Relaxed structures from a DFT study of Ga on Si's site at the Lomer edge dislocation in Si (Fd-3m)

They can include metastable forms and reference structures, such as a clean host or a free molecule. Learned potentials proposed many of the starting structures, and made any amorphous part.

The defect in the dipole's cell (GaSi559, charge -1), relaxed in r2SCAN:
560
Lattice="19.118 -19.3038 -1.9265 19.1181 19.3038 1.9234 0 0 15.3992" pbc="T T T"
Si 19.196 -17.25 -0.002
Si 21.213 -15.867 -0.002
Si 17.385 -15.844 -0.002
Si 15.893 -11.681 -0.002
Si 19.627 -11.742 -0.002
Si 23.469 -11.733 -0.002
Si 12.127 -11.554 -0.002
Si 25.449 -10.367 -0.003
Si 10.195 -10.291 -0.001
Si 14.051 -10.291 -0.002
Si 17.782 -10.32 -0.002
Si 21.549 -10.348 -0.002
Si 8.274 -6.471 -0.001
Si 12.116 -6.47 -0.002
Si 15.828 -6.307 -0.002
Si 19.533 -6.194 -0.002
Si 23.396 -6.177 0.008
Si 27.352 -6.023 -0.008
Si 31.277 -6.042 0.006
Si 10.195 -5.237 -0.001
Si 6.491 -5.022 -0.001
Si 13.899 -5.022 -0.001
Si 17.58 -4.814 -0.003
Si 21.398 -4.807 -0.004
Si 25.273 -4.745 -0.013
Si 33.338 -4.741 -0.003
Si 29.332 -4.572 -0.016
Si 9.004 -1.244 -0.001
Si 11.386 -1.244 -0.001
Si 5.411 -0.765 0
Si 14.979 -0.764 -0.002
Si 1.539 -0.709 0
Si 18.852 -0.708 -0.002
Si 22.731 -0.668 -0.008
Si 35.899 -0.666 -0.004
Si 26.649 -0.534 0.007
Si 31.954 -0.546 -0.009
Si 18.845 -18.593 1.923
Si 17.576 -14.488 1.923
Si 21.393 -14.497 1.923
Si 19.528 -13.109 1.923
Si 23.395 -13.136 1.922
Si 15.824 -12.993 1.924
Si 10.195 -9.009 1.923
Si 14.053 -9.006 1.922
Si 17.784 -8.984 1.924
Si 21.548 -8.962 1.927
Si 25.451 -8.932 1.923
Si 29.312 -8.924 1.923
Si 8.263 -7.746 1.924
Si 12.127 -7.745 1.924
Si 15.896 -7.62 1.923
Si 19.628 -7.563 1.923
Si 23.463 -7.578 1.927
Si 27.376 -7.476 1.916
Si 10.195 -3.991 1.924
Si 6.583 -3.721 1.924
Si 13.807 -3.72 1.924
Si 17.392 -3.458 1.922
Si 21.22 -3.435 1.921
Si 25.168 -3.34 1.912
Si 33.458 -3.34 1.921
Si 29.303 -3.107 1.912
Si 8.506 -2.477 1.924
Si 11.884 -2.478 1.924
Si 4.986 -2.098 1.925
Si 15.404 -2.097 1.923
Si 19.202 -2.052 1.922
Si 23.061 -2.019 1.919
Si 35.565 -2.02 1.921
Si 27.048 -1.87 1.924
Si 31.56 -1.894 1.919
Si 7.939 1.896 1.924
Si 12.45 1.895 1.924
Si 3.937 2.022 1.925
Si 16.453 2.022 1.923
Si 20.312 2.054 1.921
Si 24.098 2.104 1.923
Si 34.517 2.098 1.92
Si 27.629 2.501 1.927
Si 30.996 2.477 1.919
Si 10.195 3.111 1.924
Si 6.043 3.343 1.924
Si 14.346 3.342 1.924
Si 18.294 3.436 1.923
Si 22.117 3.466 1.927
Si 25.697 3.727 1.926
Si 32.918 3.721 1.922
Si 29.319 4.006 1.929
Si 8.258 7.485 1.924
Si 12.131 7.484 1.924
Si 16.038 7.569 1.924
Si 19.879 7.564 1.923
Si 23.613 7.624 1.922
Si 27.381 7.748 1.922
Si 10.195 8.929 1.923
Si 14.059 8.934 1.924
Si 17.956 8.957 1.924
Si 21.724 8.986 1.923
Si 25.457 9.011 1.923
Si 23.681 12.995 1.923
Si 16.111 13.137 1.925
Si 19.976 13.11 1.924
Si 18.113 14.498 1.923
Si 21.929 14.488 1.923
Si 19.195 -17.25 3.848
Si 21.213 -15.868 3.848
Si 17.385 -15.844 3.848
Si 15.894 -11.68 3.849
Si 19.626 -11.744 3.85
Si 23.469 -11.733 3.848
Si 12.132 -11.547 3.849
Si 25.449 -10.367 3.847
Si 10.196 -10.288 3.849
Si 14.055 -10.287 3.849
Si 17.783 -10.32 3.849
Si 8.274 -6.471 3.849
Si 12.117 -6.47 3.849
Si 15.829 -6.308 3.848
Si 19.533 -6.194 3.848
Si 23.399 -6.167 3.846
Si 27.35 -6.031 3.845
Si 31.271 -6.034 3.846
Si 10.195 -5.237 3.849
Si 6.49 -5.022 3.849
Si 13.9 -5.022 3.849
Si 17.581 -4.814 3.848
Si 21.397 -4.806 3.847
Si 25.288 -4.733 3.841
Si 33.334 -4.738 3.846
Si 29.311 -4.565 3.841
Si 9.004 -1.244 3.849
Si 11.386 -1.244 3.849
Si 5.41 -0.765 3.85
Si 14.98 -0.764 3.848
Si 1.537 -0.709 3.849
Si 18.853 -0.709 3.848
Si 22.726 -0.668 3.845
Si 35.898 -0.666 3.846
Si 31.954 -0.544 3.844
Si 7.545 0.545 3.849
Si 12.844 0.545 3.849
Si 3.602 0.668 3.849
Si 16.788 0.668 3.848
Si 20.663 0.711 3.847
Si 24.531 0.77 3.847
Si 34.089 0.766 3.846
Si 30.497 1.248 3.847
Si 28.114 1.251 3.845
Si 10.194 4.573 3.849
Si 6.169 4.741 3.849
Si 14.219 4.74 3.849
Si 18.113 4.807 3.848
Si 21.926 4.821 3.85
Si 25.607 5.028 3.849
Si 33.014 5.024 3.847
Si 8.232 6.037 3.849
Si 12.157 6.036 3.849
Si 16.112 6.167 3.849
Si 19.976 6.198 3.85
Si 23.68 6.315 3.849
Si 27.392 6.476 3.849
Si 31.238 6.481 3.85
Si 17.955 10.348 3.849
Si 21.723 10.322 3.848
Si 25.457 10.296 3.848
Si 16.038 11.734 3.849
Si 19.879 11.742 3.848
Si 23.613 11.683 3.848
Si 22.116 15.845 3.848
Si 18.289 15.869 3.848
Si 20.307 17.251 3.848
Si 21.548 -10.351 3.85
Si 26.664 -0.546 3.853
Si 29.318 5.249 3.852
Si 14.06 10.365 3.852
Si 12.137 11.815 3.851
Si 18.845 -18.594 5.773
Si 17.575 -14.49 5.773
Si 21.393 -14.497 5.773
Si 19.526 -13.112 5.773
Si 23.395 -13.136 5.772
Si 15.824 -12.994 5.774
Si 10.195 -9.009 5.774
Si 14.053 -9.006 5.775
Si 17.784 -8.984 5.774
Si 21.552 -8.956 5.772
Si 25.45 -8.932 5.772
Si 29.311 -8.924 5.772
Si 8.263 -7.746 5.774
Si 12.128 -7.745 5.774
Si 15.896 -7.62 5.774
Si 19.629 -7.562 5.773
Si 23.469 -7.567 5.772
Si 27.375 -7.478 5.772
Si 10.195 -3.991 5.774
Si 6.583 -3.721 5.774
Si 13.807 -3.72 5.774
Si 17.393 -3.458 5.773
Si 21.22 -3.435 5.773
Si 25.167 -3.34 5.772
Si 33.458 -3.341 5.772
Si 29.309 -3.11 5.772
Si 8.506 -2.477 5.774
Si 11.884 -2.478 5.774
Si 4.986 -2.098 5.774
Si 15.405 -2.097 5.773
Si 19.202 -2.052 5.773
Si 23.06 -2.018 5.773
Si 35.564 -2.02 5.772
Si 27.058 -1.886 5.772
Si 31.562 -1.892 5.772
Si 7.939 1.896 5.774
Si 12.451 1.895 5.774
Si 3.936 2.021 5.774
Si 16.453 2.021 5.773
Si 20.312 2.054 5.773
Si 24.105 2.1 5.773
Si 34.516 2.099 5.771
Si 27.624 2.484 5.772
Si 30.998 2.478 5.773
Si 10.195 3.111 5.774
Si 6.043 3.343 5.774
Si 14.346 3.342 5.774
Si 18.295 3.436 5.773
Si 22.119 3.463 5.773
Si 25.7 3.726 5.773
Si 32.919 3.723 5.772
Si 29.313 3.998 5.772
Si 8.258 7.484 5.774
Si 12.131 7.484 5.774
Si 16.038 7.568 5.775
Si 19.878 7.566 5.774
Si 23.612 7.628 5.773
Si 27.381 7.752 5.773
Si 10.194 8.929 5.774
Si 14.06 8.932 5.776
Si 17.955 8.958 5.774
Si 21.723 8.988 5.773
Si 25.457 9.013 5.773
Si 23.68 12.995 5.773
Si 16.108 13.138 5.774
Si 19.974 13.11 5.773
Si 18.11 14.498 5.773
Si 21.927 14.488 5.773
Si 19.195 -17.25 7.698
Si 21.213 -15.868 7.698
Si 17.384 -15.845 7.698
Si 15.892 -11.682 7.699
Si 19.625 -11.744 7.696
Si 23.469 -11.733 7.697
Si 12.127 -11.554 7.699
Si 21.547 -10.351 7.695
Si 25.449 -10.367 7.698
Si 10.194 -10.291 7.699
Si 14.05 -10.292 7.699
Si 17.782 -10.321 7.698
Si 8.274 -6.471 7.699
Si 12.117 -6.47 7.699
Si 15.829 -6.307 7.699
Si 19.534 -6.194 7.698
Si 23.399 -6.167 7.698
Si 27.35 -6.032 7.699
Si 31.271 -6.034 7.698
Si 10.195 -5.237 7.699
Si 6.491 -5.022 7.699
Si 13.9 -5.021 7.699
Si 17.581 -4.814 7.698
Si 21.397 -4.805 7.699
Si 25.288 -4.733 7.702
Si 33.334 -4.738 7.698
Si 29.311 -4.566 7.703
Si 9.004 -1.244 7.699
Si 11.386 -1.244 7.699
Si 5.41 -0.765 7.699
Si 14.98 -0.764 7.698
Si 1.537 -0.709 7.699
Si 18.853 -0.709 7.699
Si 22.727 -0.667 7.7
Si 35.898 -0.666 7.697
Si 26.664 -0.546 7.692
Si 31.954 -0.544 7.699
Si 7.545 0.545 7.699
Si 12.844 0.545 7.699
Si 3.602 0.668 7.699
Si 16.788 0.668 7.698
Si 20.663 0.711 7.699
Si 24.531 0.77 7.698
Si 34.089 0.766 7.697
Si 30.497 1.248 7.699
Si 28.114 1.252 7.698
Si 10.194 4.572 7.699
Si 6.169 4.741 7.699
Si 14.219 4.74 7.699
Si 18.114 4.806 7.699
Si 21.926 4.821 7.696
Si 25.607 5.028 7.697
Si 33.014 5.023 7.697
Si 29.318 5.249 7.693
Si 8.232 6.036 7.699
Si 12.157 6.035 7.699
Si 16.113 6.165 7.699
Si 19.976 6.198 7.697
Si 23.68 6.314 7.696
Si 27.392 6.476 7.697
Si 31.237 6.481 7.694
Si 17.954 10.348 7.699
Si 21.723 10.322 7.698
Si 25.457 10.296 7.698
Si 14.056 10.37 7.699
Si 16.036 11.735 7.699
Si 19.878 11.743 7.698
Si 23.613 11.683 7.698
Si 12.13 11.823 7.699
Si 22.116 15.845 7.698
Si 18.288 15.869 7.698
Si 20.306 17.251 7.698
Si 18.845 -18.594 9.623
Si 17.575 -14.489 9.623
Si 21.393 -14.497 9.622
Si 19.528 -13.11 9.622
Si 23.394 -13.136 9.622
Si 15.822 -12.995 9.624
Si 10.195 -9.01 9.624
Si 14.051 -9.008 9.624
Si 17.783 -8.984 9.623
Si 21.548 -8.962 9.618
Si 25.451 -8.932 9.622
Si 29.312 -8.924 9.622
Si 8.262 -7.746 9.624
Si 12.127 -7.746 9.623
Si 15.895 -7.621 9.623
Si 19.628 -7.563 9.623
Si 23.463 -7.577 9.618
Si 27.376 -7.476 9.628
Si 10.195 -3.991 9.624
Si 6.583 -3.72 9.624
Si 13.807 -3.72 9.624
Si 17.392 -3.458 9.623
Si 21.22 -3.435 9.624
Si 25.168 -3.34 9.63
Si 33.458 -3.34 9.624
Si 29.303 -3.107 9.631
Si 8.506 -2.477 9.623
Si 11.884 -2.477 9.624
Si 4.986 -2.098 9.624
Si 15.404 -2.097 9.623
Si 19.202 -2.052 9.624
Si 23.061 -2.019 9.627
Si 35.565 -2.02 9.622
Si 27.048 -1.87 9.621
Si 31.56 -1.894 9.625
Si 7.939 1.896 9.624
Si 12.45 1.895 9.624
Si 3.937 2.022 9.624
Si 16.453 2.022 9.623
Si 20.312 2.054 9.625
Si 24.097 2.104 9.623
Si 34.516 2.098 9.623
Si 27.629 2.5 9.618
Si 30.996 2.476 9.627
Si 10.195 3.111 9.624
Si 6.043 3.343 9.624
Si 14.346 3.342 9.624
Si 18.295 3.436 9.624
Si 22.117 3.466 9.62
Si 25.697 3.727 9.62
Si 32.918 3.72 9.622
Si 29.319 4.006 9.616
Si 8.258 7.484 9.623
Si 12.131 7.484 9.623
Si 16.039 7.568 9.623
Si 19.88 7.563 9.623
Si 23.613 7.624 9.623
Si 27.381 7.748 9.623
Si 10.194 8.929 9.624
Si 14.06 8.932 9.622
Si 17.956 8.956 9.623
Si 21.724 8.985 9.623
Si 25.457 9.011 9.623
Si 23.68 12.995 9.623
Si 16.108 13.138 9.624
Si 19.974 13.11 9.623
Si 18.11 14.498 9.624
Si 21.927 14.488 9.623
Si 19.195 -17.25 11.548
Si 21.213 -15.868 11.547
Si 17.384 -15.845 11.548
Si 15.893 -11.681 11.548
Si 19.627 -11.742 11.547
Si 23.469 -11.733 11.547
Si 12.127 -11.554 11.548
Si 25.449 -10.367 11.547
Si 10.194 -10.291 11.548
Si 14.051 -10.292 11.548
Si 17.782 -10.32 11.548
Si 21.549 -10.348 11.547
Si 8.274 -6.471 11.549
Si 12.116 -6.47 11.548
Si 15.828 -6.308 11.548
Si 19.533 -6.194 11.547
Si 23.396 -6.176 11.537
Si 31.277 -6.042 11.539
Si 10.195 -5.237 11.549
Si 6.491 -5.022 11.549
Si 13.899 -5.022 11.548
Si 17.58 -4.815 11.548
Si 21.398 -4.807 11.549
Si 33.338 -4.741 11.548
Si 9.004 -1.243 11.548
Si 11.386 -1.244 11.549
Si 5.41 -0.765 11.549
Si 14.979 -0.764 11.548
Si 1.539 -0.709 11.549
Si 18.852 -0.708 11.549
Si 35.899 -0.666 11.547
Si 26.648 -0.536 11.54
Si 7.546 0.545 11.549
Si 12.844 0.545 11.549
Si 3.603 0.668 11.549
Si 16.787 0.668 11.548
Si 20.666 0.708 11.549
Si 24.539 0.769 11.535
Si 34.087 0.764 11.547
Si 28.101 1.25 11.529
Si 30.485 1.24 11.548
Si 10.194 4.573 11.548
Si 6.169 4.741 11.548
Si 14.219 4.74 11.549
Si 18.114 4.807 11.548
Si 21.929 4.816 11.549
Si 25.608 5.023 11.549
Si 33.012 5.021 11.548
Si 29.312 5.239 11.548
Si 8.232 6.037 11.549
Si 12.157 6.036 11.549
Si 16.112 6.166 11.548
Si 19.978 6.195 11.548
Si 23.681 6.311 11.548
Si 27.39 6.472 11.547
Si 31.232 6.474 11.547
Si 17.956 10.347 11.548
Si 21.724 10.321 11.547
Si 25.457 10.295 11.548
Si 14.06 10.365 11.545
Si 16.038 11.733 11.548
Si 19.879 11.742 11.548
Si 23.613 11.682 11.547
Si 12.137 11.816 11.546
Si 22.116 15.845 11.548
Si 18.289 15.869 11.549
Si 20.307 17.251 11.548
Si 27.352 -6.023 11.551
Si 25.274 -4.744 11.557
Si 29.332 -4.572 11.559
Si 22.731 -0.667 11.554
Si 31.954 -0.546 11.553
Si 18.846 -18.594 13.473
Si 17.576 -14.488 13.472
Si 21.393 -14.497 13.472
Si 19.528 -13.11 13.472
Si 23.394 -13.136 13.472
Si 15.822 -12.995 13.473
Si 10.195 -9.011 13.473
Si 14.052 -9.007 13.473
Si 17.784 -8.983 13.473
Si 21.553 -8.957 13.472
Si 25.45 -8.931 13.472
Si 29.312 -8.923 13.472
Si 8.263 -7.746 13.474
Si 12.127 -7.746 13.473
Si 15.895 -7.621 13.473
Si 19.628 -7.562 13.472
Si 23.468 -7.568 13.472
Si 27.376 -7.477 13.472
Si 10.194 -3.991 13.473
Si 6.585 -3.721 13.474
Si 13.805 -3.72 13.473
Si 17.387 -3.457 13.472
Si 21.213 -3.431 13.472
Si 25.155 -3.355 13.472
Si 33.479 -3.341 13.472
Si 29.349 -3.109 13.471
Si 8.506 -2.477 13.473
Si 11.883 -2.478 13.473
Si 4.988 -2.098 13.474
Si 15.401 -2.097 13.473
Si 19.196 -2.054 13.473
Si 23.064 -2.036 13.472
Si 35.577 -2.023 13.471
Ga 27.096 -1.909 13.474
Si 31.581 -1.916 13.472
Si 7.939 1.896 13.473
Si 12.45 1.896 13.473
Si 3.937 2.022 13.474
Si 16.453 2.022 13.473
Si 20.313 2.053 13.473
Si 24.107 2.091 13.472
Si 34.515 2.097 13.471
Si 27.622 2.471 13.471
Si 30.991 2.473 13.472
Si 10.195 3.111 13.473
Si 6.043 3.343 13.474
Si 14.346 3.342 13.474
Si 18.295 3.436 13.473
Si 22.124 3.457 13.473
Si 25.701 3.718 13.472
Si 32.914 3.717 13.472
Si 29.306 3.991 13.472
Si 8.258 7.485 13.473
Si 12.131 7.484 13.473
Si 16.038 7.569 13.473
Si 19.879 7.563 13.473
Si 23.613 7.624 13.472
Si 27.381 7.747 13.472
Si 10.195 8.929 13.474
Si 14.059 8.934 13.473
Si 17.956 8.956 13.473
Si 21.724 8.985 13.472
Si 25.457 9.01 13.472
Si 23.681 12.995 13.472
Si 16.111 13.137 13.472
Si 19.976 13.109 13.473
Si 18.113 14.498 13.473
Si 21.929 14.488 13.473
Si 7.546 0.545 15.399
Si 12.844 0.545 15.398
Si 3.603 0.668 15.399
Si 16.788 0.668 15.398
Si 20.665 0.708 15.396
Si 24.538 0.769 15.41
Si 34.087 0.764 15.396
Si 30.485 1.24 15.397
Si 28.102 1.252 15.415
Si 10.194 4.573 15.398
Si 6.169 4.742 15.398
Si 14.219 4.74 15.398
Si 18.114 4.807 15.398
Si 21.929 4.816 15.396
Si 25.608 5.023 15.396
Si 33.013 5.021 15.396
Si 29.312 5.239 15.396
Si 8.232 6.037 15.398
Si 12.157 6.036 15.398
Si 16.112 6.167 15.398
Si 19.978 6.196 15.398
Si 23.681 6.311 15.397
Si 27.391 6.472 15.398
Si 31.232 6.474 15.395
Si 17.955 10.348 15.398
Si 21.724 10.321 15.397
Si 25.457 10.295 15.397
Si 14.057 10.369 15.398
Si 16.038 11.735 15.398
Si 19.879 11.742 15.398
Si 23.614 11.682 15.397
Si 12.133 11.822 15.398
Si 22.12 15.845 15.398
Si 18.298 15.869 15.398
Si 20.312 17.251 15.398
